Relaxed structures from a DFT study of Si on N's site at the prismatic stacking fault on (11-20) in GaN (P63mc)

They can include metastable forms and reference structures, such as a clean host or a free molecule. Learned potentials proposed many of the starting structures, and made any amorphous part.

A guest at one site (Ga120N119Si, charge -1), relaxed in r2SCAN:
240
Lattice="10.3685 0 0 0 11.0286 0 -2.5921 0 24.0629" pbc="T T T"
Ga -0.011 0.928 0.721
N 3.223 0.927 0.711
Ga 5.175 0.928 0.729
N 8.406 0.926 0.724
N 0.629 4.609 0.715
Ga 2.582 4.611 0.711
N 5.815 4.608 0.72
Ga 7.766 4.606 0.724
Ga -0.01 6.444 0.725
N 3.222 6.446 0.72
Ga 5.175 6.444 0.729
N 8.406 6.442 0.726
N 0.63 10.12 0.72
Ga 2.583 10.121 0.722
N 5.814 10.12 0.726
Ga 7.767 10.118 0.728
N 0.63 1.857 2.298
Ga 2.583 1.861 2.289
N 5.817 1.856 2.306
Ga 7.767 1.853 2.312
Ga -0.011 3.693 2.308
N 3.224 3.696 2.291
Ga 5.177 3.693 2.313
N 8.407 3.69 2.31
N 0.631 7.369 2.308
Ga 2.584 7.374 2.308
N 5.816 7.369 2.311
Ga 7.768 7.366 2.318
Ga -0.009 9.205 2.316
N 3.223 9.209 2.309
Ga 5.176 9.205 2.321
N 8.408 9.203 2.315
Ga -0.01 0.939 3.891
N 3.229 0.943 3.858
Ga 5.179 0.938 3.9
N 8.408 0.937 3.895
N 0.631 4.617 3.887
Ga 2.584 4.629 3.873
N 5.818 4.618 3.892
Ga 7.769 4.614 3.905
Ga -0.008 6.453 3.905
N 3.224 6.466 3.893
Ga 5.178 6.454 3.909
N 8.409 6.451 3.904
N 0.632 10.131 3.897
Ga 2.586 10.142 3.898
N 5.818 10.129 3.902
Ga 7.77 10.128 3.909
Ga 2.593 1.879 5.432
N 3.226 3.719 5.444
N 0.639 1.86 5.467
N 5.815 1.861 5.478
Ga 7.764 1.859 5.491
Ga -0.006 3.697 5.486
Ga 5.179 3.701 5.491
N 8.411 3.695 5.489
N 0.634 7.377 5.485
Ga 2.588 7.413 5.481
N 5.822 7.376 5.491
Ga 7.772 7.375 5.5
Ga -0.003 9.211 5.498
N 3.23 9.239 5.482
Ga 5.18 9.213 5.504
N 8.412 9.211 5.493
Ga -0.022 0.908 7.04
N 3.238 0.955 6.991
Ga 2.586 4.719 7
Ga 5.197 0.936 7.089
N 8.416 0.922 7.051
N 0.633 4.631 7.055
N 5.827 4.622 7.068
Ga 7.768 4.631 7.079
Ga -0.007 6.458 7.084
N 3.234 6.537 7.06
Ga 5.179 6.454 7.089
N 8.412 6.467 7.087
N 0.649 10.115 7.083
Ga 2.602 10.149 7.095
N 5.816 10.117 7.094
Ga 7.766 10.128 7.09
Ga 2.494 1.983 8.453
N 3.249 3.813 8.508
N 0.555 1.864 8.601
N 5.949 1.864 8.605
Ga 7.862 1.872 8.668
Ga 5.183 3.65 8.66
Ga -0.003 3.702 8.664
N 8.434 3.72 8.659
N 0.655 7.359 8.678
Ga 2.604 7.398 8.715
N 5.831 7.367 8.683
Ga 7.777 7.384 8.7
Ga 0.022 9.189 8.696
N 3.239 9.233 8.694
Ga 5.181 9.204 8.715
N 8.443 9.202 8.663
N 0.67 4.531 10.236
Ga 2.628 4.464 10.235
N 5.836 4.535 10.227
Ga 7.776 4.581 10.233
Ga 0.023 6.439 10.24
Ga 5.183 6.44 10.237
N 3.248 6.458 10.24
N 8.442 6.489 10.246
Ga 7.826 10.085 10.247
Ga 2.619 10.26 10.243
Ga 0.066 0.943 10.257
Ga 5.42 0.981 10.265
N 8.47 0.977 10.258
N 5.898 10.049 10.26
N 0.658 10.058 10.258
Si 3.272 1.597 10.479
Ga 7.876 0.887 12.147
N 8.435 4.519 12.087
Ga 0.015 4.553 12.085
N 3.249 4.554 12.123
Ga 5.185 4.555 12.083
Ga 2.601 6.426 12.083
Ga 7.786 6.433 12.094
N 0.654 6.467 12.097
N 5.846 6.467 12.092
Ga 0.002 10.031 12.105
N 3.253 10.001 12.148
N 8.447 9.992 12.095
Ga 5.192 10.108 12.102
N 0.548 0.887 12.201
N 5.969 0.907 12.189
Ga 2.481 0.826 12.391
Ga 7.766 3.642 13.641
Ga 5.181 7.345 13.642
Ga 7.763 9.144 13.649
Ga -0.019 1.844 13.72
Ga 5.194 1.816 13.663
N 8.427 1.832 13.72
Ga 2.606 3.625 13.656
N 0.654 3.659 13.665
N 5.823 3.658 13.66
Ga -0.001 7.338 13.653
N 3.24 7.3 13.68
N 8.423 7.321 13.67
Ga 2.599 9.114 13.682
N 0.653 9.153 13.689
N 5.824 9.167 13.674
N 3.249 1.811 13.844
Ga -0.006 4.583 15.247
Ga 5.173 4.582 15.245
N 8.41 4.569 15.248
Ga 7.767 6.4 15.249
N 8.41 10.081 15.25
N 0.637 0.898 15.302
N 5.819 0.9 15.287
Ga 7.761 0.886 15.273
N 3.226 4.563 15.269
N 0.634 6.414 15.258
Ga 2.586 6.389 15.257
N 5.818 6.417 15.251
Ga -0.007 10.094 15.256
N 3.226 10.069 15.285
Ga 5.177 10.096 15.256
Ga 2.588 0.877 15.366
N 0.631 3.66 16.845
N 5.817 3.663 16.843
Ga 7.769 3.658 16.835
Ga -0.008 7.335 16.837
N 3.224 7.325 16.849
Ga 5.177 7.335 16.835
N 8.408 7.332 16.839
Ga 7.769 9.17 16.837
Ga -0.012 1.823 16.866
N 3.231 1.825 16.921
Ga 5.179 1.824 16.858
N 8.407 1.821 16.859
Ga 2.587 3.655 16.852
N 0.63 9.17 16.853
Ga 2.584 9.158 16.859
N 5.818 9.171 16.851
Ga 7.766 0.904 18.441
N -1.962 4.584 18.43
Ga -0.009 4.585 18.427
N 3.223 4.584 18.443
Ga 5.175 4.584 18.427
N 0.63 6.42 18.436
Ga 2.584 6.417 18.435
N 5.815 6.421 18.435
Ga 7.767 6.42 18.427
N -1.962 10.095 18.433
Ga -0.01 10.095 18.434
N 3.223 10.092 18.449
Ga 5.176 10.096 18.433
N 0.63 0.902 18.456
Ga 2.582 0.9 18.476
N 5.817 0.903 18.452
N -1.963 1.834 20.027
Ga -0.012 1.833 20.029
Ga 5.175 1.831 20.029
N 0.63 3.668 20.022
Ga 2.583 3.669 20.027
N 5.814 3.669 20.024
Ga 7.766 3.67 20.017
N -1.963 7.345 20.019
Ga -0.01 7.345 20.018
N 3.222 7.344 20.025
Ga 5.175 7.345 20.019
N 0.629 9.18 20.028
Ga 2.582 9.178 20.031
N 5.814 9.181 20.028
Ga 7.766 9.182 20.02
N 3.224 1.834 20.051
N 0.629 0.914 21.616
Ga 2.581 0.915 21.627
N 5.814 0.915 21.619
Ga 7.765 0.917 21.612
N -1.963 4.596 21.605
Ga -0.011 4.596 21.604
N 3.222 4.596 21.613
Ga 5.174 4.594 21.608
N 0.629 6.431 21.611
Ga 2.582 6.431 21.613
N 5.814 6.431 21.613
Ga 7.766 6.432 21.608
N -1.963 10.109 21.609
Ga -0.011 10.108 21.61
N 3.222 10.108 21.617
Ga 5.174 10.107 21.612
N -1.963 1.845 23.195
Ga -0.012 1.844 23.194
N 3.223 1.845 23.205
Ga 5.174 1.842 23.202
N 0.629 3.68 23.192
Ga 2.582 3.681 23.201
N 5.813 3.679 23.199
Ga 7.765 3.681 23.196
N -1.963 7.358 23.194
Ga -0.011 7.358 23.195
N 3.222 7.358 23.199
Ga 5.174 7.356 23.2
N 0.629 9.193 23.199
Ga 2.582 9.193 23.206
N 5.814 9.192 23.203
Ga 7.766 9.194 23.2

A guest at one site (Ga120N119Si, charge -1), relaxed in r2SCAN:
240
Lattice="10.3685 0 0 0 11.0286 0 -2.5921 0 24.0629" pbc="T T T"
Ga -0.012 0.92 0.727
N 3.221 0.919 0.715
Ga 5.173 0.921 0.732
N 8.405 0.919 0.723
N 0.627 4.6 0.713
Ga 2.58 4.601 0.703
N 5.814 4.6 0.721
Ga 7.764 4.598 0.726
Ga -0.012 6.436 0.725
N 3.221 6.436 0.71
Ga 5.174 6.436 0.73
N 8.405 6.435 0.725
N 0.628 10.113 0.723
Ga 2.581 10.114 0.721
N 5.813 10.113 0.727
Ga 7.765 10.111 0.732
N 0.629 1.839 2.309
Ga 2.584 1.842 2.309
N 5.815 1.838 2.316
Ga 7.767 1.838 2.319
Ga -0.013 3.675 2.303
N 3.227 3.672 2.263
Ga 5.176 3.675 2.315
N 8.405 3.675 2.305
N 0.629 7.355 2.308
Ga 2.583 7.36 2.301
N 5.815 7.356 2.312
Ga 7.767 7.352 2.322
Ga -0.01 9.191 2.317
N 3.222 9.195 2.3
Ga 5.175 9.193 2.322
N 8.406 9.189 2.314
Ga 2.588 4.593 3.844
Ga -0.005 0.919 3.907
N 3.223 0.929 3.888
Ga 5.172 0.921 3.916
N 8.409 0.918 3.9
N 0.635 4.592 3.878
N 5.816 4.591 3.895
Ga 7.763 4.591 3.904
Ga -0.009 6.426 3.902
N 3.225 6.431 3.868
Ga 5.178 6.427 3.906
N 8.408 6.429 3.904
N 0.63 10.111 3.899
Ga 2.585 10.127 3.892
N 5.817 10.111 3.905
Ga 7.768 10.112 3.91
N 3.231 3.683 5.398
Ga 2.589 7.38 5.446
N 3.234 9.19 5.444
N 0.646 1.824 5.496
Ga 2.604 1.841 5.511
N 5.808 1.83 5.508
Ga 7.76 1.833 5.5
Ga -0.012 3.656 5.466
Ga 5.185 3.681 5.517
N 8.42 3.656 5.466
N 5.82 7.345 5.489
N 0.634 7.352 5.477
Ga 7.765 7.353 5.501
Ga -0.012 9.18 5.491
Ga 5.181 9.18 5.499
N 8.407 9.19 5.493
Ga 2.505 4.703 6.919
N 3.234 0.814 7.034
N 0.55 4.61 7.032
N 5.946 4.605 7.041
N 3.235 6.515 7.019
Ga -0.013 0.87 7.064
Ga 5.183 0.895 7.109
N 8.42 0.902 7.063
Ga 7.864 4.613 7.069
Ga -0.015 6.446 7.081
Ga 5.186 6.391 7.082
N 8.42 6.473 7.096
Ga 2.591 10.044 7.061
N 0.636 10.065 7.087
N 5.82 10.076 7.096
Ga 7.764 10.106 7.092
Ga 2.517 1.616 8.681
N 0.568 1.746 8.681
N 5.953 1.75 8.684
Ga 7.867 1.822 8.695
Ga 0.084 3.646 8.698
Ga 5.467 3.645 8.706
Si 3.277 3.666 8.699
N 8.474 3.675 8.684
N 0.657 7.328 8.679
Ga 2.606 7.32 8.69
N 5.824 7.32 8.678
Ga 7.765 7.366 8.703
Ga 5.176 9.144 8.696
Ga 0.003 9.15 8.697
N 3.236 9.151 8.664
N 8.425 9.191 8.682
N 3.254 0.797 10.246
Ga 5.194 0.901 10.219
Ga 0 0.879 10.265
N 8.442 0.942 10.276
N 0.56 4.575 10.313
N 5.973 4.567 10.308
Ga 7.888 4.601 10.271
Ga 5.185 6.435 10.258
Ga 0.004 6.479 10.269
N 8.441 6.536 10.278
N 3.249 6.61 10.344
N 0.656 9.993 10.278
Ga 2.607 9.971 10.28
N 5.842 10.009 10.264
Ga 7.779 10.071 10.256
Ga 2.51 4.657 10.47
Ga 2.606 0.891 12.085
Ga 7.77 0.922 12.104
N 0.663 0.95 12.108
N 5.827 0.962 12.093
Ga 5.208 4.606 12.115
N 0.664 6.531 12.131
N 5.835 6.52 12.124
Ga 7.765 6.473 12.115
N 3.245 10.006 12.148
N 8.428 10.041 12.117
Ga 0.001 10.071 12.12
Ga 5.183 10.077 12.106
Ga -0.011 4.627 12.16
N 8.437 4.582 12.154
N 3.264 4.667 12.25
Ga 2.61 6.56 12.171
Ga 0 1.857 13.642
Ga 5.175 1.859 13.638
N 3.229 1.838 13.653
N 8.42 1.836 13.664
N 0.647 3.682 13.693
Ga 2.592 3.675 13.695
N 5.826 3.681 13.683
Ga 7.768 3.663 13.664
Ga -0.012 7.383 13.681
Ga 5.181 7.385 13.678
N 8.416 7.358 13.694
N 0.64 9.204 13.704
Ga 2.583 9.19 13.714
N 5.831 9.208 13.692
Ga 7.769 9.178 13.67
N 3.245 7.39 13.76
N 0.629 0.939 15.256
Ga 2.58 0.929 15.253
N 5.813 0.94 15.252
Ga 7.764 0.919 15.252
Ga -0.013 4.607 15.27
N 3.225 4.591 15.302
Ga 5.172 4.609 15.263
N 8.407 4.59 15.268
N 0.629 6.44 15.273
Ga 2.581 6.422 15.29
N 5.817 6.442 15.271
Ga 7.765 6.424 15.265
Ga -0.015 10.136 15.27
N 3.225 10.132 15.29
Ga 5.174 10.135 15.263
N 8.405 10.115 15.267
Ga -0.011 1.848 16.842
Ga 5.174 1.849 16.84
N 8.404 1.842 16.845
Ga 7.765 3.678 16.849
Ga 7.765 9.194 16.847
N 3.221 1.845 16.85
N 0.628 3.682 16.858
Ga 2.581 3.678 16.869
N 5.814 3.683 16.854
Ga -0.011 7.362 16.851
N 3.221 7.361 16.871
Ga 5.173 7.361 16.851
N 8.405 7.358 16.852
N 0.629 9.2 16.853
Ga 2.582 9.198 16.86
N 5.813 9.2 16.85
N 0.627 0.924 18.434
Ga 2.58 0.923 18.435
N 5.811 0.925 18.434
Ga 7.764 0.923 18.431
N -1.965 4.602 18.44
Ga -0.014 4.603 18.438
Ga 5.172 4.603 18.438
N 0.627 6.439 18.441
Ga 2.58 6.439 18.449
N 5.812 6.439 18.442
Ga 7.764 6.438 18.437
N -1.965 10.115 18.439
Ga -0.013 10.117 18.437
N 3.221 10.117 18.449
Ga 5.172 10.117 18.437
N 3.221 4.603 18.454
N -1.966 1.843 20.022
Ga -0.013 1.843 20.021
N 3.219 1.844 20.026
Ga 5.171 1.843 20.023
N 0.627 3.679 20.022
Ga 2.579 3.68 20.032
N 5.811 3.679 20.026
Ga 7.763 3.68 20.023
N -1.966 7.359 20.026
Ga -0.013 7.359 20.025
N 3.22 7.361 20.035
Ga 5.172 7.359 20.028
N 0.627 9.195 20.025
Ga 2.58 9.196 20.031
N 5.811 9.195 20.027
Ga 7.763 9.195 20.025
N 0.627 0.922 21.607
Ga 2.58 0.923 21.615
N 5.811 0.922 21.611
Ga 7.763 0.923 21.611
N -1.966 4.601 21.608
Ga -0.014 4.6 21.605
N 3.22 4.601 21.616
Ga 5.171 4.599 21.613
N 0.627 6.436 21.608
Ga 2.579 6.437 21.618
N 5.811 6.436 21.614
Ga 7.763 6.437 21.612
N -1.965 10.115 21.612
Ga -0.013 10.115 21.611
N 3.22 10.116 21.618
Ga 5.172 10.114 21.615
N -1.965 1.842 23.197
Ga -0.012 1.842 23.197
N 3.22 1.842 23.201
Ga 5.172 1.841 23.203
N 0.629 3.677 23.182
Ga 2.58 3.679 23.203
N 5.811 3.677 23.197
Ga 7.763 3.678 23.196
N -1.965 7.358 23.197
Ga -0.013 7.359 23.195
N 3.22 7.358 23.202
Ga 5.172 7.356 23.205
N 0.628 9.193 23.194
Ga 2.58 9.194 23.206
N 5.812 9.193 23.201
Ga 7.763 9.194 23.202

A guest at one site (Ga120N119Si, charge -1), relaxed in r2SCAN:
240
Lattice="10.3685 0 0 0 11.0286 0 -2.5921 0 24.0629" pbc="T T T"
Ga -0.011 0.923 0.706
N 3.23 0.919 0.661
Ga 5.179 0.923 0.717
N 8.407 0.921 0.708
N 0.632 4.603 0.709
Ga 2.585 4.608 0.702
N 5.818 4.603 0.714
Ga 7.769 4.599 0.724
Ga -0.008 6.439 0.721
N 3.225 6.443 0.706
Ga 5.177 6.44 0.726
N 8.409 6.436 0.718
N 0.632 10.116 0.712
Ga 2.587 10.118 0.714
N 5.818 10.113 0.72
Ga 7.769 10.113 0.724
Ga 2.59 1.843 2.238
N 0.637 1.842 2.279
N 5.82 1.841 2.297
Ga 7.766 1.839 2.307
Ga -0.006 3.676 2.305
N 3.228 3.681 2.271
Ga 5.181 3.677 2.309
N 8.411 3.677 2.307
N 0.633 7.361 2.302
Ga 2.588 7.377 2.297
N 5.82 7.362 2.308
Ga 7.771 7.36 2.314
Ga -0.001 9.198 2.313
N 3.226 9.206 2.296
Ga 5.175 9.2 2.322
N 8.412 9.195 2.306
N 3.236 0.933 3.785
Ga 2.591 4.633 3.847
Ga -0.009 0.908 3.869
Ga 5.188 0.934 3.919
N 8.422 0.905 3.869
N 0.637 4.605 3.878
N 5.822 4.598 3.891
Ga 7.767 4.601 3.902
Ga -0.01 6.433 3.893
N 3.236 6.443 3.852
Ga 5.184 6.433 3.903
N 8.409 6.438 3.896
N 0.65 10.106 3.9
Ga 2.608 10.12 3.92
N 5.81 10.111 3.912
Ga 7.762 10.11 3.905
Ga 2.517 1.949 5.305
N 0.556 1.871 5.433
N 5.949 1.865 5.444
N 3.237 3.772 5.424
Ga 7.871 1.855 5.478
Ga -0.008 3.709 5.489
Ga 5.19 3.655 5.492
N 8.423 3.72 5.499
N 0.64 7.322 5.49
Ga 2.596 7.292 5.474
N 5.821 7.332 5.501
Ga 7.769 7.349 5.501
N 3.237 9.093 5.452
Ga -0.007 9.159 5.475
Ga 5.19 9.185 5.523
N 8.424 9.175 5.468
Ga 0.089 0.907 7.092
Si 3.253 0.941 7.108
Ga 5.456 0.903 7.091
N 8.471 0.93 7.097
N 0.649 4.584 7.095
Ga 2.604 4.577 7.087
N 5.812 4.574 7.097
Ga 7.761 4.613 7.091
Ga 0.001 6.418 7.093
N 3.225 6.426 7.1
Ga 5.174 6.41 7.094
N 8.415 6.448 7.099
Ga 2.514 9.905 7.087
N 0.554 10.023 7.097
N 5.951 10.032 7.097
Ga 7.872 10.093 7.093
N 5.956 1.864 8.743
Ga 7.868 1.872 8.719
Ga 5.19 3.64 8.706
Ga -0.008 3.695 8.705
N 8.431 3.721 8.686
N 0.65 7.324 8.696
Ga 2.596 7.32 8.726
N 5.831 7.334 8.687
Ga 7.77 7.366 8.701
Ga -0.003 9.148 8.727
N 3.248 9.109 8.733
Ga 5.191 9.174 8.678
N 8.435 9.178 8.719
N 0.569 1.872 8.751
N 3.25 3.778 8.75
Ga 2.516 1.98 8.902
Ga 5.201 0.957 10.245
Ga 2.62 10.124 10.235
Ga -0.003 0.924 10.284
N 8.44 0.96 10.284
N 5.837 4.546 10.265
N 0.658 4.554 10.272
Ga 2.601 4.635 10.291
Ga 7.772 4.588 10.252
Ga -0.002 6.449 10.262
N 3.255 6.511 10.31
Ga 5.19 6.453 10.256
N 8.427 6.494 10.265
N 0.673 10.055 10.262
N 5.826 10.059 10.25
Ga 7.769 10.095 10.252
N 3.259 1.032 10.382
Ga 7.78 0.921 12.115
N 0.655 0.954 12.134
N 5.845 0.966 12.116
N 8.43 4.539 12.106
Ga 0.002 4.581 12.11
N 3.246 4.553 12.138
Ga 5.186 4.584 12.107
Ga 7.779 6.449 12.108
N 0.651 6.493 12.117
Ga 2.594 6.465 12.135
N 5.841 6.493 12.112
N 3.245 10.032 12.115
N 8.433 10.038 12.106
Ga 0.009 10.079 12.105
Ga 5.182 10.095 12.098
Ga 2.599 0.909 12.171
N 3.24 1.836 13.713
N 8.419 1.832 13.677
Ga -0.007 1.852 13.662
Ga 5.182 1.853 13.656
N 0.642 3.676 13.675
Ga 2.587 3.655 13.667
N 5.828 3.68 13.673
Ga 7.77 3.655 13.651
N 3.239 7.35 13.699
N 8.418 7.345 13.677
Ga -0.009 7.37 13.663
Ga 5.181 7.373 13.657
N 0.644 9.189 13.68
Ga 2.588 9.168 13.663
N 5.827 9.196 13.672
Ga 7.769 9.169 13.653
N 0.631 0.924 15.261
Ga 2.581 0.907 15.276
N 5.817 0.925 15.258
Ga 7.765 0.906 15.255
Ga -0.012 4.604 15.253
N 3.223 4.588 15.265
Ga 5.173 4.606 15.253
N 8.407 4.586 15.251
N 0.631 6.437 15.257
Ga 2.581 6.419 15.266
N 5.816 6.439 15.256
Ga 7.764 6.419 15.254
Ga -0.011 10.12 15.254
N 3.223 10.103 15.261
Ga 5.174 10.121 15.251
N 8.407 10.101 15.252
Ga -0.011 1.841 16.839
Ga 5.176 1.841 16.84
N 8.406 1.837 16.839
N 0.63 3.677 16.839
Ga 2.583 3.673 16.845
N 5.814 3.679 16.84
Ga 7.766 3.673 16.836
Ga -0.01 7.355 16.839
N 3.223 7.351 16.848
Ga 5.175 7.356 16.839
N 8.406 7.35 16.839
N 0.63 9.191 16.84
Ga 2.583 9.187 16.843
N 5.814 9.192 16.839
Ga 7.767 9.187 16.837
N 3.224 1.838 16.855
N 0.63 0.919 18.425
Ga 2.582 0.918 18.435
N 5.814 0.919 18.43
Ga 7.765 0.918 18.425
N -1.963 4.597 18.425
Ga -0.011 4.599 18.424
N 3.222 4.598 18.433
Ga 5.174 4.598 18.428
N 0.63 6.435 18.428
Ga 2.582 6.433 18.433
N 5.814 6.435 18.43
Ga 7.766 6.433 18.427
N -1.963 10.11 18.427
Ga -0.01 10.112 18.426
N 3.222 10.11 18.432
Ga 5.174 10.112 18.427
N -1.963 1.842 20.01
Ga -0.011 1.842 20.006
N 3.223 1.842 20.018
Ga 5.174 1.841 20.016
N 0.63 3.678 20.009
Ga 2.582 3.678 20.019
N 5.814 3.678 20.016
Ga 7.766 3.678 20.014
N -1.963 7.356 20.014
Ga -0.01 7.356 20.014
N 3.222 7.356 20.019
Ga 5.174 7.355 20.018
N 0.63 9.191 20.012
Ga 2.582 9.192 20.02
N 5.814 9.192 20.016
Ga 7.766 9.192 20.016
N 0.632 0.92 21.584
Ga 2.583 0.922 21.606
N 5.814 0.92 21.6
Ga 7.765 0.921 21.598
N -1.962 4.601 21.598
Ga -0.01 4.602 21.596
N 3.223 4.601 21.603
Ga 5.175 4.599 21.606
N 0.631 6.437 21.598
Ga 2.583 6.437 21.609
N 5.814 6.436 21.605
Ga 7.766 6.437 21.605
N -1.962 10.114 21.601
Ga -0.009 10.114 21.601
N 3.222 10.114 21.606
Ga 5.174 10.112 21.607
N -1.962 1.846 23.177
Ga -0.01 1.846 23.165
N 3.225 1.845 23.186
Ga 5.175 1.843 23.191
N 0.632 3.682 23.176
Ga 2.584 3.681 23.195
N 5.815 3.68 23.191
Ga 7.767 3.682 23.19
N -1.961 7.358 23.188
Ga -0.008 7.359 23.188
N 3.224 7.358 23.193
Ga 5.176 7.356 23.198
N 0.631 9.193 23.183
Ga 2.584 9.194 23.2
N 5.815 9.192 23.191
Ga 7.768 9.194 23.194

A guest at one site (Ga120N119Si, charge -1), relaxed in r2SCAN:
240
Lattice="10.3685 0 0 0 11.0286 0 -2.5921 0 24.0629" pbc="T T T"
Ga 2.591 4.597 0.648
Ga -0.001 0.924 0.722
N 3.226 0.931 0.704
Ga 5.175 0.925 0.731
N 8.412 0.92 0.714
N 0.637 4.596 0.689
N 5.82 4.596 0.707
Ga 7.767 4.593 0.716
Ga -0.006 6.43 0.714
N 3.228 6.434 0.68
Ga 5.181 6.432 0.718
N 8.411 6.431 0.715
N 0.634 10.115 0.711
Ga 2.589 10.13 0.706
N 5.821 10.116 0.717
Ga 7.771 10.114 0.722
N 3.237 3.683 2.195
N 0.651 1.83 2.31
Ga 2.608 1.842 2.33
N 5.811 1.835 2.322
Ga 7.763 1.833 2.314
Ga -0.008 3.662 2.278
Ga 5.189 3.687 2.328
N 8.423 3.657 2.279
N 0.638 7.358 2.289
Ga 2.591 7.382 2.259
N 5.823 7.351 2.301
Ga 7.768 7.353 2.311
Ga -0.009 9.186 2.302
N 3.237 9.192 2.26
Ga 5.184 9.186 2.311
N 8.41 9.19 2.304
Ga 2.516 4.697 3.717
N 0.556 4.623 3.843
N 3.237 6.517 3.835
N 3.237 0.811 3.859
Ga -0.007 0.883 3.883
Ga 5.19 0.909 3.931
N 8.424 0.896 3.876
N 5.95 4.618 3.852
Ga 7.872 4.605 3.888
Ga 5.19 6.408 3.901
Ga -0.008 6.461 3.899
N 8.424 6.47 3.907
Ga 2.596 10.038 3.882
N 0.64 10.074 3.898
N 5.822 10.084 3.908
Ga 7.77 10.098 3.908
Ga 2.518 1.609 5.504
N 0.557 1.749 5.506
N 5.95 1.759 5.507
Ga 7.872 1.806 5.506
Ga 0.091 3.666 5.507
Si 3.259 3.675 5.512
Ga 5.462 3.665 5.507
N 8.47 3.675 5.508
N 0.651 7.337 5.507
Ga 2.609 7.313 5.507
N 5.813 7.327 5.508
Ga 7.764 7.355 5.506
Ga 0.005 9.173 5.506
N 3.227 9.163 5.505
Ga 5.179 9.167 5.506
N 8.416 9.193 5.507
N 3.237 0.815 7.149
Ga -0.009 0.87 7.121
Ga 5.187 0.897 7.075
N 8.424 0.902 7.135
Ga 7.87 4.616 7.121
Ga 5.187 6.397 7.107
Ga -0.011 6.452 7.107
N 8.423 6.477 7.106
Ga 2.594 10.045 7.123
N 0.64 10.065 7.114
N 5.822 10.076 7.105
Ga 7.767 10.107 7.098
N 0.554 4.616 7.172
N 5.95 4.611 7.161
N 3.237 6.526 7.179
Ga 2.511 4.711 7.298
N 0.661 1.825 8.688
N 5.821 1.831 8.679
Ga 2.61 1.857 8.681
Ga 7.764 1.85 8.701
Ga -0.008 3.641 8.74
Ga 5.192 3.67 8.692
N 8.432 3.66 8.725
N 5.833 7.345 8.703
N 0.649 7.351 8.714
Ga 7.77 7.369 8.708
Ga -0.007 9.165 8.716
N 3.249 9.195 8.742
Ga 5.186 9.167 8.708
N 8.42 9.193 8.699
N 3.248 3.684 8.808
Ga 2.594 7.398 8.763
Ga 0.008 0.938 10.248
Ga 5.182 0.941 10.242
N 3.244 0.987 10.267
N 8.432 0.978 10.26
N 0.656 4.527 10.292
N 5.838 4.534 10.276
Ga 2.599 4.561 10.336
Ga 7.774 4.576 10.26
Ga 0.005 6.436 10.257
Ga 5.187 6.443 10.256
N 3.246 6.486 10.298
N 8.432 6.483 10.261
N 0.652 10.059 10.264
Ga 2.596 10.12 10.262
N 5.84 10.061 10.26
Ga 7.78 10.101 10.25
Ga 7.778 0.941 12.1
N 0.653 0.984 12.104
Ga 2.596 0.952 12.106
N 5.836 0.986 12.1
N 8.427 4.546 12.115
Ga -0.003 4.587 12.121
Ga 5.192 4.589 12.117
N 0.651 6.495 12.113
Ga 2.594 6.466 12.128
N 5.841 6.497 12.11
Ga 7.779 6.453 12.103
Ga 0.001 10.104 12.104
N 3.245 10.07 12.115
Ga 5.186 10.107 12.101
N 8.429 10.06 12.105
N 3.253 4.565 12.165
Ga 7.769 9.179 13.65
N 3.235 1.843 13.678
N 8.418 1.838 13.668
Ga -0.007 1.862 13.651
Ga 5.179 1.864 13.65
N 0.642 3.684 13.681
Ga 2.585 3.664 13.681
N 5.829 3.685 13.68
Ga 7.77 3.662 13.657
Ga -0.008 7.381 13.653
N 3.236 7.367 13.686
Ga 5.179 7.381 13.653
N 8.418 7.356 13.669
N 0.642 9.204 13.67
Ga 2.586 9.187 13.657
N 5.827 9.205 13.668
N 0.631 0.932 15.248
N 5.815 0.933 15.248
Ga 7.764 0.913 15.249
N 0.631 6.448 15.249
Ga 7.764 6.429 15.249
Ga -0.012 10.129 15.249
N 8.407 10.109 15.248
Ga 2.581 0.915 15.255
Ga -0.013 4.616 15.254
N 3.224 4.6 15.268
Ga 5.173 4.615 15.255
N 8.407 4.596 15.251
Ga 2.581 6.432 15.258
N 5.815 6.449 15.25
N 3.223 10.113 15.255
Ga 5.173 10.129 15.25
Ga -0.009 1.848 16.833
N 3.222 1.844 16.839
Ga 5.175 1.848 16.836
N 8.406 1.842 16.833
N 0.631 3.684 16.832
Ga 2.583 3.68 16.845
N 5.815 3.684 16.837
Ga 7.766 3.679 16.834
Ga -0.01 7.364 16.833
N 3.223 7.36 16.841
Ga 5.175 7.363 16.837
N 8.406 7.358 16.833
N 0.63 9.2 16.833
Ga 2.583 9.196 16.839
N 5.814 9.2 16.835
Ga 7.767 9.194 16.834
N 0.63 0.925 18.42
Ga 2.583 0.924 18.428
N 5.814 0.925 18.424
Ga 7.767 0.924 18.423
N -1.963 4.602 18.42
Ga -0.01 4.604 18.416
N 3.223 4.603 18.429
Ga 5.175 4.603 18.426
N 0.63 6.44 18.418
Ga 2.583 6.439 18.428
N 5.814 6.44 18.424
Ga 7.766 6.439 18.422
N -1.962 10.116 18.422
Ga -0.01 10.118 18.421
N 3.223 10.117 18.427
Ga 5.175 10.117 18.426
N -1.962 1.844 20.009
Ga -0.008 1.844 20.01
N 3.223 1.844 20.014
Ga 5.175 1.843 20.016
N 0.632 3.679 19.992
Ga 2.584 3.681 20.015
N 5.815 3.68 20.009
Ga 7.766 3.68 20.008
N -1.962 7.36 20.007
Ga -0.009 7.362 20.006
N 3.223 7.361 20.012
Ga 5.175 7.359 20.015
N 0.631 9.197 20.005
Ga 2.584 9.197 20.016
N 5.815 9.196 20.011
Ga 7.767 9.196 20.013
N 0.632 0.922 21.591
Ga 2.584 0.923 21.608
N 5.816 0.922 21.599
Ga 7.768 0.923 21.602
N -1.962 4.603 21.587
Ga -0.009 4.604 21.575
N 3.226 4.603 21.596
Ga 5.176 4.601 21.601
N 0.632 6.44 21.584
Ga 2.585 6.439 21.604
N 5.816 6.438 21.599
Ga 7.768 6.439 21.599
N -1.961 10.115 21.597
Ga -0.008 10.117 21.596
N 3.225 10.116 21.601
Ga 5.176 10.114 21.606
N 0.639 3.675 23.133
N -1.959 1.843 23.185
Ga -0.005 1.845 23.186
N 3.226 1.841 23.192
Ga 5.178 1.84 23.195
Ga 2.588 3.679 23.189
N 5.816 3.677 23.18
Ga 7.766 3.678 23.178
N -1.96 7.358 23.182
Ga -0.006 7.363 23.175
N 3.226 7.359 23.187
Ga 5.178 7.355 23.196
N 0.633 9.199 23.176
Ga 2.586 9.196 23.197
N 5.817 9.192 23.189
Ga 7.77 9.195 23.192
